Relaxed structures from a DFT study of interstitial Mn in SiGe (F-43m)

They can include metastable forms and reference structures, such as a clean host or a free molecule. Learned potentials proposed many of the starting structures, and made any amorphous part.

A periodic cell (Ge128MnSi128, charge +2, net moment 5 μB), relaxed in HSE06:
257
Lattice="-11.1025 11.1025 11.1025 11.1025 -11.1025 11.1025 11.1025 11.1025 -11.1025" pbc="T T T"
Si 9.718 9.711 -9.708
Ge 8.324 8.329 -8.324
Si 9.71 6.943 -6.935
Si 6.939 9.715 -6.936
Ge 8.324 5.552 -5.552
Ge 13.875 5.565 -5.554
Ge 5.551 8.327 -5.551
Ge 11.101 8.33 -5.552
Ge 8.327 11.103 -5.551
Ge 5.551 13.879 -5.551
Si 4.164 4.164 -4.165
Si 9.708 4.167 -4.16
Si 6.937 6.939 -4.164
Si 12.486 6.945 -4.16
Si 9.714 9.716 -4.164
Si 6.939 12.491 -4.166
Si 4.164 15.266 -4.164
Si 15.246 4.182 -4.144
Ge 2.78 2.777 -2.775
Ge 13.868 2.786 -2.766
Ge 5.552 5.551 -2.778
Ge 11.1 5.553 -2.777
Ge 2.777 8.329 -2.779
Ge 8.327 8.326 -2.78
Ge 5.551 11.103 -2.782
Ge 8.324 13.876 -2.779
Si 4.164 1.387 -1.388
Si 9.708 1.392 -1.384
Si 15.246 1.407 -1.369
Si 1.39 4.162 -1.389
Si 6.935 4.16 -1.392
Si 12.48 4.173 -1.378
Si 4.159 6.936 -1.394
Si 9.712 6.941 -1.391
Si 6.938 9.715 -1.397
Si 4.163 12.49 -1.397
Si 1.389 15.264 -1.391
Ge 2.778 0.001 0.001
Ge 8.324 -0.001 0.001
Ge 13.875 -0.002 0.014
Ge 19.431 0.003 0.014
Ge 0.01 2.781 0.011
Ge 5.552 2.773 -0.001
Ge 11.1 2.774 0.002
Ge 16.656 2.778 0.014
Ge 2.777 5.549 -0.002
Ge 8.332 5.541 -0.01
Ge 13.88 5.553 0.002
Ge 5.553 8.325 -0.013
Ge 11.113 8.322 -0.01
Ge 2.772 11.105 -0.013
Ge 8.329 11.1 -0.013
Ge 5.548 13.881 -0.013
Ge 2.77 16.665 -0.01
Ge 0.001 19.432 0.002
Si 4.164 -1.387 1.388
Si 9.71 -1.384 1.392
Si 15.266 -1.387 1.397
Si 1.391 1.384 1.392
Si 6.937 1.387 1.388
Si 12.486 1.392 1.394
Si 18.041 1.388 1.397
Si -1.39 4.162 1.391
Si 4.159 4.157 1.384
Si 9.712 4.161 1.39
Si 15.262 4.167 1.394
Si 1.378 6.93 1.378
Si 6.925 6.918 1.367
Si 12.493 6.941 1.39
Si 4.143 9.695 1.369
Si 9.735 9.728 1.367
Si 1.366 12.477 1.367
Si 6.958 12.51 1.369
Si -1.391 15.264 1.39
Si 4.176 15.287 1.367
Si 1.389 18.045 1.39
Ge 8.39 8.263 2.712
Ge 5.551 11.103 2.718
Ge 2.711 13.942 2.712
Ge 2.774 -2.771 2.775
Ge 8.324 -2.772 2.778
Ge 13.877 -2.776 2.781
Ge 0 0.001 2.778
Ge 5.551 0 2.775
Ge 11.101 -0.001 2.778
Ge 16.653 0 2.782
Ge -2.775 2.777 2.781
Ge 2.777 2.773 2.778
Ge 8.327 2.771 2.775
Ge 13.88 2.774 2.779
Ge -0.003 5.549 2.778
Ge 5.553 5.538 2.773
Ge 11.113 5.541 2.77
Ge -2.779 8.329 2.778
Ge 2.765 8.317 2.766
Ge -0.014 11.105 2.773
Ge -0.011 16.665 2.77
Si 4.143 6.92 4.144
Si 7.005 9.649 4.097
Si 1.368 9.695 4.144
Si 4.097 12.557 4.097
Si 4.163 -4.154 4.164
Si 9.718 -4.157 4.16
Si 15.267 -4.163 4.165
Si 1.387 -1.387 4.165
Si 6.938 -1.385 4.164
Si 12.49 -1.386 4.165
Si -1.388 1.387 4.165
Si 4.163 1.385 4.164
Si 9.714 1.387 4.165
Si 15.265 1.388 4.167
Si -4.165 4.164 4.165
Si 1.384 4.157 4.16
Si 6.938 4.154 4.164
Si 12.494 4.159 4.167
Si -1.395 6.936 4.16
Si 9.735 6.918 4.177
Si -1.398 12.49 4.164
Si -4.165 15.266 4.165
Si 1.366 15.287 4.177
Ge 8.329 5.538 5.549
Ge 11.115 8.325 5.549
Ge -0.014 13.881 5.549
Ge 13.88 -5.55 5.552
Ge 8.329 -5.538 5.554
Ge 5.551 -2.769 5.551
Ge 11.103 -2.773 5.552
Ge 2.775 0 5.551
Ge 8.327 0 5.551
Ge 13.877 0 5.551
Ge -0.001 2.773 5.552
Ge 5.551 2.769 5.551
Ge 11.103 2.773 5.55
Ge 2.773 5.538 5.554
Ge -2.779 5.551 5.552
Ge 13.88 5.551 5.55
Ge -5.552 8.327 5.551
Ge -0.014 8.325 5.554
Ge 5.551 8.27 5.551
Ge -2.783 11.103 5.551
Ge 2.718 11.103 5.551
Mn 5.55 11.103 5.551
Ge 8.383 11.103 5.551
Ge -5.552 13.879 5.551
Ge 5.551 13.936 5.551
Si 9.735 -6.918 6.926
Si 6.938 -4.154 6.939
Si 12.494 -4.159 6.935
Si 4.163 -1.385 6.939
Si 9.714 -1.387 6.938
Si 15.265 -1.388 6.936
Si 1.387 1.387 6.938
Si 6.939 1.385 6.939
Si 12.49 1.387 6.938
Si -1.393 4.16 6.935
Si 4.163 4.154 6.939
Si 9.718 4.157 6.943
Si -4.165 6.939 6.938
Si 1.366 6.918 6.926
Si 12.496 6.936 6.943
Si -6.937 9.715 6.939
Si -1.398 9.715 6.939
Si -4.167 12.491 6.939
Si 6.958 6.92 6.959
Si 4.097 9.649 7.005
Si 9.733 9.695 6.959
Si 1.368 12.51 6.959
Si 7.005 12.557 7.005
Ge 5.553 -5.538 8.33
Ge 11.112 -5.541 8.332
Ge 2.777 -2.772 8.325
Ge 8.327 -2.771 8.328
Ge 0 -0.001 8.325
Ge 5.551 0 8.327
Ge 11.101 0.001 8.325
Ge 2.774 2.771 8.328
Ge 8.324 2.773 8.325
Ge 13.877 2.777 8.322
Ge -0.011 5.541 8.332
Ge 5.548 5.538 8.33
Ge 11.104 5.549 8.325
Ge -5.553 5.552 8.325
Ge -8.325 8.329 8.325
Ge -2.781 8.326 8.328
Ge 8.336 8.317 8.337
Ge -5.552 11.103 8.327
Ge -0.014 11.1 8.33
Ge -2.779 13.876 8.325
Ge 8.39 -8.263 8.391
Ge 2.711 8.263 8.391
Ge 5.551 11.103 8.384
Si 9.735 -9.728 9.736
Si 6.925 -6.918 9.736
Si 4.159 -4.157 9.718
Si 9.712 -4.16 9.713
Si 1.391 -1.384 9.711
Si 6.937 -1.387 9.715
Si 12.486 -1.391 9.709
Si -1.385 1.392 9.709
Si 4.164 1.387 9.715
Si 9.71 1.384 9.711
Si -4.16 4.167 9.709
Si 1.389 4.161 9.713
Si 6.942 4.157 9.718
Si -6.936 6.943 9.711
Si -1.391 6.941 9.713
Si 4.176 6.918 9.736
Si 9.724 6.93 9.724
Si -9.709 9.711 9.718
Si -4.165 9.716 9.715
Si 1.366 9.728 9.736
Si 6.958 9.695 9.734
Ge 8.332 -5.541 11.113
Ge 5.552 -2.773 11.103
Ge 11.1 -2.774 11.101
Ge 2.778 -0.001 11.102
Ge 8.324 0.001 11.102
Ge 0.001 2.774 11.101
Ge 5.55 2.773 11.103
Ge 11.091 2.781 11.092
Ge 2.77 5.541 11.113
Ge 8.324 5.549 11.105
Ge -2.778 5.553 11.101
Ge -5.553 8.33 11.102
Ge -0.011 8.322 11.113
Ge 5.548 8.325 11.116
Si 6.935 -4.159 12.495
Si 4.164 -1.386 12.49
Si 9.708 -1.391 12.487
Si 1.393 1.392 12.487
Si 6.938 1.387 12.49
Si -1.379 4.173 12.481
Si 4.167 4.159 12.495
Si -4.16 6.945 12.487
Si 1.389 6.941 12.493
Si 6.942 6.936 12.497
Ge 5.552 -5.55 13.881
Ge 2.78 -2.776 13.877
Ge 0.013 -0.002 13.876
Ge 5.551 0 13.878
Ge -2.766 2.786 13.868
Ge 2.778 2.774 13.88
Ge 8.321 2.777 13.877
Ge -5.554 5.565 13.876
Ge 0.001 5.553 13.88
Ge 5.55 5.551 13.881
Si -1.37 1.407 15.247
Si -4.145 4.182 15.247
Si 4.164 -4.163 15.267
Si 1.397 -1.387 15.266
Si 6.935 -1.388 15.266
Si 4.166 1.388 15.266
Si 1.393 4.167 15.263
Ge 2.782 0 16.654
Ge 0.013 2.778 16.657
Si 1.397 1.388 18.041
Ge 0.013 0.003 19.432

A periodic cell (Ge128MnSi128, charge +1, net moment 4 μB), relaxed in HSE06:
257
Lattice="-11.1025 11.1025 11.1025 11.1025 -11.1025 11.1025 11.1025 11.1025 -11.1025" pbc="T T T"
Si 9.735 9.696 -9.698
Ge 8.333 8.32 -8.32
Si 9.721 6.934 -6.932
Si 6.956 9.696 -6.918
Si 9.72 12.481 -6.933
Ge 13.875 5.559 -5.559
Ge 8.325 5.55 -5.549
Ge 5.551 8.322 -5.538
Ge 11.104 8.329 -5.549
Ge 8.331 11.102 -5.54
Ge 5.55 13.882 -5.54
Si 4.166 4.16 -4.16
Si 9.712 4.163 -4.162
Si 15.274 4.179 -4.179
Si 6.94 6.933 -4.155
Si 12.491 6.941 -4.162
Si 4.163 9.715 -4.158
Si 9.718 9.713 -4.156
Si 6.938 12.49 -4.158
Si 4.161 15.27 -4.156
Ge 2.778 2.774 -2.774
Ge 8.324 2.776 -2.775
Ge 5.551 5.548 -2.771
Ge 11.094 5.559 -2.778
Ge 2.775 8.327 -2.772
Ge 8.325 8.328 -2.773
Ge 5.551 11.103 -2.771
Ge 2.776 13.876 -2.773
Si 4.165 1.388 -1.387
Si 9.71 1.387 -1.387
Si 15.219 1.475 -1.434
Si 1.394 4.167 -1.39
Si 6.939 4.162 -1.385
Si 12.475 4.179 -1.379
Si 4.165 6.94 -1.386
Si 9.711 6.943 -1.384
Si 1.388 9.717 -1.386
Si 6.939 9.716 -1.385
Si 4.164 12.491 -1.385
Si 1.391 15.262 -1.384
Ge 2.779 0 0
Ge 13.865 -0.001 -0.001
Mn 16.676 0.023 0.024
Ge 0.01 2.78 0
Ge 5.551 2.776 0.002
Ge 11.097 2.775 0
Ge 16.641 2.851 -0.013
Ge 2.778 5.553 0.001
Ge 8.326 5.551 0.001
Ge 13.873 5.563 0.001
Ge 0.001 8.33 0.001
Ge 5.552 8.327 0.001
Ge 11.099 8.331 0
Ge 2.776 11.103 0.001
Ge 8.327 11.104 0
Ge -0.001 13.878 0.001
Ge 5.552 13.878 0
Ge 2.78 16.651 0
Ge 0.012 19.424 0.001
Si 4.165 -1.387 1.388
Si 9.71 -1.387 1.388
Si 1.392 1.387 1.388
Si 6.937 1.386 1.387
Si 12.487 1.396 1.396
Si 18.061 1.406 1.409
Si 4.164 4.164 1.388
Si 9.713 4.164 1.39
Si 15.247 4.183 1.405
Si 1.387 6.939 1.386
Si 6.938 6.939 1.388
Si 12.484 6.946 1.39
Si -1.388 9.715 1.388
Si 4.161 9.713 1.387
Si 9.713 9.717 1.388
Si 1.387 12.49 1.388
Si 6.937 12.489 1.387
Si -1.387 15.264 1.39
Si 4.166 15.265 1.388
Si 1.395 18.036 1.39
Si 15.221 -1.432 1.476
Ge 2.778 -2.775 2.774
Ge 8.324 -2.775 2.776
Ge 0.01 0 2.78
Ge 5.551 0.001 2.776
Ge 11.097 0 2.775
Ge -2.757 2.795 2.795
Ge 2.777 2.776 2.776
Ge 8.326 2.772 2.773
Ge 13.871 2.782 2.783
Ge 0.001 5.553 2.777
Ge 5.551 5.552 2.776
Ge 11.101 5.553 2.775
Ge -2.776 8.329 2.776
Ge 2.774 8.326 2.774
Ge 8.327 8.327 2.774
Ge 0 11.103 2.776
Ge 5.549 11.101 2.773
Ge 2.775 13.878 2.774
Ge 8.323 13.875 2.775
Ge 0.001 16.653 2.775
Ge 16.641 -0.012 2.854
Si 4.166 -4.16 4.16
Si 9.712 -4.162 4.163
Si 15.274 -4.178 4.179
Si 1.394 -1.39 4.167
Si 6.939 -1.385 4.162
Si 12.475 -1.379 4.179
Si 4.163 1.388 4.164
Si 9.712 1.39 4.165
Si 15.246 1.405 4.185
Si 1.387 4.162 4.162
Si 6.937 4.158 4.158
Si 12.485 4.17 4.17
Si 18.032 4.169 4.169
Si -1.39 6.939 4.162
Si 4.16 6.938 4.162
Si 9.713 6.94 4.162
Si -4.164 9.715 4.164
Si 1.386 9.712 4.162
Si 6.938 9.715 4.16
Si -1.394 12.489 4.158
Si 4.164 12.49 4.159
Si -4.162 15.264 4.165
Si 1.388 15.265 4.162
Ge 5.551 -2.771 5.549
Ge 2.775 5.55 5.55
Ge 8.33 5.541 5.541
Ge -0.002 8.327 5.55
Ge 5.551 8.328 5.546
Ge 11.11 8.324 5.544
Ge 2.776 11.103 5.546
Ge 8.326 11.102 5.546
Ge -0.011 13.882 5.541
Ge 5.551 13.877 5.546
Ge 13.875 -5.559 5.56
Ge 8.325 -5.549 5.551
Ge 11.094 -2.779 5.56
Ge 2.778 0.001 5.553
Ge 8.326 0.001 5.552
Ge 13.872 0 5.564
Ge 0.001 2.777 5.553
Ge 5.551 2.776 5.552
Ge 11.101 2.775 5.553
Ge -2.775 5.553 5.553
Ge 13.88 5.553 5.554
Ge -5.551 8.33 5.553
Ge -2.776 11.103 5.552
Ge -5.551 13.878 5.551
Si 9.721 -6.933 6.934
Si 6.94 -4.156 6.934
Si 12.491 -4.162 6.942
Si 4.165 -1.387 6.94
Si 9.711 -1.385 6.943
Si 1.387 1.386 6.939
Si 6.938 1.388 6.939
Si 12.484 1.389 6.947
Si -1.39 4.162 6.939
Si 4.16 4.161 6.938
Si 9.713 4.161 6.94
Si -4.166 6.939 6.939
Si 1.382 6.934 6.934
Si 6.928 6.919 6.919
Si 12.492 6.94 6.941
Si -6.938 9.717 6.94
Si -1.39 9.712 6.938
Si 4.154 9.706 6.937
Si 9.73 9.723 6.924
Si -4.164 12.49 6.939
Si 1.367 12.48 6.919
Si 6.947 12.499 6.936
Ge 8.333 -8.32 8.32
Ge 5.551 -5.539 8.322
Ge 11.104 -5.549 8.329
Ge 2.775 -2.773 8.327
Ge 8.325 -2.773 8.328
Ge 0.001 0.001 8.33
Ge 5.552 0.001 8.328
Ge 11.099 0 8.332
Ge -2.776 2.776 8.329
Ge 2.774 2.774 8.326
Ge 8.327 2.774 8.327
Ge -0.002 5.55 8.327
Ge 5.551 5.545 8.328
Ge 11.11 5.543 8.324
Ge -5.551 5.553 8.33
Ge -8.324 8.327 8.327
Ge -2.778 8.326 8.326
Ge 2.77 8.322 8.322
Ge 8.372 8.273 8.273
Ge -5.551 11.103 8.328
Ge -0.006 11.103 8.328
Ge 5.549 11.101 8.314
Ge 2.721 13.924 8.273
Si 9.735 -9.698 9.696
Si 6.955 -6.919 9.696
Si 4.163 -4.158 9.715
Si 9.718 -4.157 9.713
Si 1.388 -1.387 9.717
Si 6.939 -1.386 9.716
Si -1.388 1.388 9.716
Si 4.161 1.387 9.714
Si 9.713 1.388 9.718
Si -4.164 4.164 9.716
Si 1.386 4.161 9.712
Si 6.938 4.159 9.716
Si -6.938 6.94 9.717
Si -1.39 6.938 9.712
Si 4.154 6.937 9.706
Si 9.73 6.924 9.724
Si -9.71 9.715 9.715
Si -4.165 9.713 9.714
Si 1.385 9.706 9.706
Si 7.026 9.669 9.669
Ge 8.33 -5.541 11.102
Ge 5.551 -2.772 11.103
Ge 2.776 0.001 11.104
Ge 8.326 0 11.104
Ge 0 2.776 11.103
Ge 5.549 2.773 11.101
Ge 2.776 5.545 11.103
Ge 8.326 5.546 11.103
Ge -2.776 5.552 11.103
Ge -5.551 8.328 11.104
Ge -0.006 8.328 11.103
Ge 5.55 8.314 11.101
Ge -2.779 11.101 11.101
Ge 8.403 11.09 11.09
Si 9.72 -6.934 12.481
Si 6.938 -4.159 12.49
Si 4.164 -1.386 12.491
Si 1.387 1.388 12.49
Si 6.937 1.387 12.489
Si -1.394 4.158 12.489
Si 4.164 4.159 12.49
Si -4.164 6.939 12.49
Si 1.367 6.919 12.48
Si 6.947 6.937 12.499
Ge 5.55 -5.541 13.882
Ge 2.776 -2.773 13.877
Ge -0.001 0.001 13.878
Ge 5.552 0 13.879
Ge 2.775 2.774 13.879
Ge 8.323 2.775 13.875
Ge -0.011 5.541 13.882
Ge 5.551 5.546 13.878
Ge -5.551 5.551 13.878
Ge 2.722 8.273 13.924
Si 4.161 -4.157 15.27
Si 1.391 -1.385 15.263
Si -1.387 1.39 15.264
Si 4.166 1.388 15.265
Si -4.162 4.164 15.264
Si 1.388 4.161 15.265
Ge 2.78 0 16.651
Ge 0.001 2.775 16.653
Si 1.395 1.389 18.036
Ge 0.012 0 19.424

A periodic cell (Ge128MnSi128, net moment 5 μB), relaxed in r2SCAN:
257
Lattice="-11.0934 11.0934 11.0934 11.0934 -11.0934 11.0934 11.0934 11.0934 -11.0934" pbc="T T T"
Si 9.728 9.693 -9.695
Ge 8.322 8.319 -8.317
Si 9.709 6.932 -6.93
Si 6.944 9.693 -6.911
Ge 13.863 5.555 -5.554
Ge 8.318 5.547 -5.546
Ge 5.546 8.313 -5.537
Ge 11.093 8.323 -5.546
Ge 8.325 11.094 -5.539
Ge 5.547 13.872 -5.539
Si 4.16 4.155 -4.155
Si 9.704 4.161 -4.16
Si 15.258 4.177 -4.175
Si 6.932 6.928 -4.153
Si 12.479 6.936 -4.16
Si 4.16 9.707 -4.158
Si 9.709 9.707 -4.155
Si 6.932 12.48 -4.159
Si 4.16 15.256 -4.155
Ge 2.773 2.77 -2.771
Ge 8.319 2.774 -2.773
Ge 5.546 5.543 -2.768
Ge 11.085 5.555 -2.776
Ge 2.773 8.32 -2.771
Ge 8.317 8.322 -2.773
Ge 5.546 11.093 -2.772
Ge 2.775 13.864 -2.773
Si 4.16 1.386 -1.385
Si 9.706 1.386 -1.386
Si 15.22 1.463 -1.42
Si 1.39 4.163 -1.386
Si 6.933 4.158 -1.384
Si 12.464 4.177 -1.381
Si 4.161 6.934 -1.385
Si 9.702 6.938 -1.385
Si 1.387 9.708 -1.385
Si 6.932 9.708 -1.386
Si 4.161 12.48 -1.386
Si 1.391 15.249 -1.385
Ge 2.774 0 0.001
Mn 16.643 0.003 0.003
Ge 0.007 2.779 0.001
Ge 5.546 2.773 0.002
Ge 11.091 2.774 -0.001
Ge 16.629 2.846 -0.01
Ge 2.775 5.549 0.001
Ge 8.319 5.547 0.001
Ge 13.859 5.557 0.001
Ge 0.001 8.323 0.002
Ge 5.547 8.321 0.001
Ge 11.09 8.325 0
Ge 2.774 11.094 0.001
Ge 8.319 11.095 0.001
Ge 0 13.866 0.001
Ge 5.548 13.866 0.001
Ge 2.778 16.637 0
Ge 0.009 19.407 0.001
Si 4.16 -1.385 1.387
Si 9.705 -1.386 1.387
Si 1.387 1.386 1.387
Si 6.933 1.385 1.385
Si 12.476 1.39 1.391
Si 18.028 1.39 1.389
Si -1.383 4.164 1.383
Si 4.16 4.16 1.388
Si 9.707 4.161 1.386
Si 15.239 4.183 1.398
Si 1.386 6.934 1.388
Si 6.933 6.933 1.387
Si 12.474 6.94 1.386
Si -1.387 9.707 1.388
Si 4.158 9.706 1.388
Si 9.704 9.709 1.387
Si 1.386 12.48 1.387
Si 6.931 12.478 1.387
Si -1.386 15.254 1.387
Si 4.162 15.252 1.387
Si 1.392 18.021 1.386
Si 15.219 -1.421 1.463
Ge 2.773 -2.771 2.771
Ge 8.319 -2.773 2.774
Ge 0.007 0.001 2.779
Ge 5.546 0.001 2.773
Ge 11.091 -0.001 2.774
Ge 16.629 -0.011 2.845
Ge -2.765 2.782 2.783
Ge 2.773 2.774 2.774
Ge 8.321 2.769 2.769
Ge 13.865 2.776 2.776
Ge 0 5.547 2.774
Ge 5.547 5.546 2.773
Ge 11.094 5.547 2.772
Ge -2.773 8.321 2.774
Ge 2.773 8.32 2.774
Ge 8.32 8.32 2.773
Ge -0.001 11.094 2.774
Ge 5.545 11.092 2.773
Ge 2.773 13.867 2.773
Ge 8.315 13.862 2.775
Ge 0 16.641 2.772
Si 4.16 -4.155 4.156
Si 9.703 -4.161 4.162
Si 15.258 -4.176 4.177
Si 1.391 -1.386 4.163
Si 6.933 -1.384 4.159
Si 12.464 -1.382 4.177
Si -1.383 1.382 4.165
Si 4.16 1.387 4.161
Si 9.707 1.386 4.161
Si 15.24 1.397 4.182
Si -4.165 4.164 4.165
Si 1.386 4.16 4.16
Si 6.934 4.154 4.154
Si 12.478 4.162 4.163
Si -1.387 6.933 4.16
Si 4.159 6.932 4.16
Si 9.707 6.932 4.158
Si -4.16 9.707 4.161
Si 1.385 9.706 4.16
Si 6.932 9.707 4.16
Si -1.393 12.481 4.154
Si 4.16 12.48 4.16
Si -4.161 15.254 4.161
Si 1.385 15.255 4.158
Ge 8.318 -5.546 5.548
Ge 5.546 -2.768 5.544
Ge 2.775 0.001 5.549
Ge 8.319 0 5.547
Ge 0 2.774 5.548
Ge 5.547 2.773 5.547
Ge 11.094 2.771 5.547
Ge -2.774 5.547 5.547
Ge 2.773 5.546 5.547
Ge 8.323 5.536 5.537
Ge 13.869 5.547 5.547
Ge -5.546 8.323 5.549
Ge -0.001 8.32 5.547
Ge 5.547 8.319 5.543
Ge 11.101 8.317 5.539
Ge -2.774 11.094 5.547
Ge 2.772 11.094 5.544
Ge 8.32 11.092 5.545
Ge -5.547 13.866 5.547
Ge -0.01 13.871 5.537
Ge 5.545 13.867 5.545
Ge 13.863 -5.555 5.555
Ge 11.085 -2.777 5.555
Ge 13.86 0 5.557
Si 9.708 -6.931 6.933
Si 6.932 -4.154 6.928
Si 12.479 -4.161 6.937
Si 4.161 -1.385 6.935
Si 9.702 -1.386 6.938
Si 1.386 1.387 6.934
Si 6.933 1.387 6.934
Si 12.474 1.385 6.94
Si -1.387 4.16 6.933
Si 4.159 4.16 6.932
Si 9.708 4.157 6.933
Si -4.16 6.934 6.934
Si 1.385 6.932 6.932
Si 6.926 6.913 6.914
Si 12.483 6.933 6.933
Si -6.932 9.708 6.935
Si -1.388 9.706 6.932
Si 4.155 9.702 6.929
Si 9.723 9.712 6.918
Si -4.161 12.48 6.934
Si 1.366 12.473 6.914
Si 6.937 12.484 6.93
Ge 8.322 -8.317 8.319
Ge 5.546 -5.537 8.314
Ge 11.093 -5.546 8.324
Ge 2.773 -2.771 8.321
Ge 8.317 -2.773 8.322
Ge 0.001 0.001 8.323
Ge 5.547 0.001 8.321
Ge 11.09 0 8.325
Ge -2.773 2.774 8.321
Ge 2.773 2.774 8.32
Ge 8.32 2.773 8.32
Ge -5.546 5.549 8.323
Ge -0.001 5.546 8.321
Ge 5.547 5.543 8.32
Ge 11.101 5.539 8.317
Ge -8.319 8.32 8.321
Ge -2.774 8.32 8.32
Ge 2.772 8.319 8.319
Ge 8.362 8.272 8.272
Ge -5.547 11.094 8.321
Ge -0.004 11.094 8.32
Ge 5.544 11.091 8.311
Ge 2.725 13.908 8.273
Si 9.728 -9.696 9.694
Si 6.944 -6.911 9.694
Si 4.16 -4.158 9.707
Si 9.709 -4.155 9.708
Si 1.387 -1.385 9.708
Si 6.932 -1.386 9.709
Si -1.387 1.387 9.708
Si 4.159 1.387 9.706
Si 9.704 1.387 9.71
Si -4.16 4.16 9.708
Si 1.385 4.16 9.707
Si 6.933 4.159 9.708
Si -6.932 6.934 9.708
Si -1.388 6.932 9.707
Si 4.155 6.928 9.703
Si 9.723 6.917 9.712
Si -9.706 9.707 9.707
Si -4.16 9.706 9.706
Si 1.381 9.702 9.703
Si 7.009 9.672 9.673
Ge 8.325 -5.539 11.095
Ge 5.546 -2.772 11.094
Ge 2.774 0.001 11.095
Ge 8.319 0 11.095
Ge -0.001 2.773 11.094
Ge 5.545 2.773 11.092
Ge -2.774 5.546 11.094
Ge 2.772 5.543 11.094
Ge 8.32 5.544 11.093
Ge -5.547 8.321 11.095
Ge -0.004 8.319 11.094
Ge 5.544 8.31 11.092
Ge -2.774 11.092 11.092
Ge 2.763 11.091 11.092
Ge 8.391 11.083 11.083
Si 6.932 -4.159 12.48
Si 4.161 -1.386 12.48
Si 1.386 1.387 12.481
Si 6.931 1.387 12.479
Si -1.394 4.154 12.481
Si 4.16 4.159 12.48
Si -4.161 6.933 12.48
Si 1.366 6.913 12.474
Si 6.937 6.929 12.484
Ge 5.547 -5.539 13.873
Ge 2.775 -2.773 13.864
Ge -0.001 0.001 13.867
Ge 5.548 0 13.866
Ge 2.773 2.773 13.868
Ge 8.315 2.775 13.863
Ge -5.547 5.547 13.867
Ge -0.011 5.537 13.871
Ge 5.545 5.545 13.868
Ge 2.725 8.272 13.909
Si 1.391 -1.386 15.249
Si 4.16 -4.155 15.257
Si -1.387 1.386 15.254
Si 4.162 1.387 15.252
Si -4.161 4.161 15.254
Si 1.385 4.157 15.255
Ge 2.777 0 16.637
Ge 0 2.771 16.641
Si 1.392 1.386 18.021
Ge 0.009 0 19.407
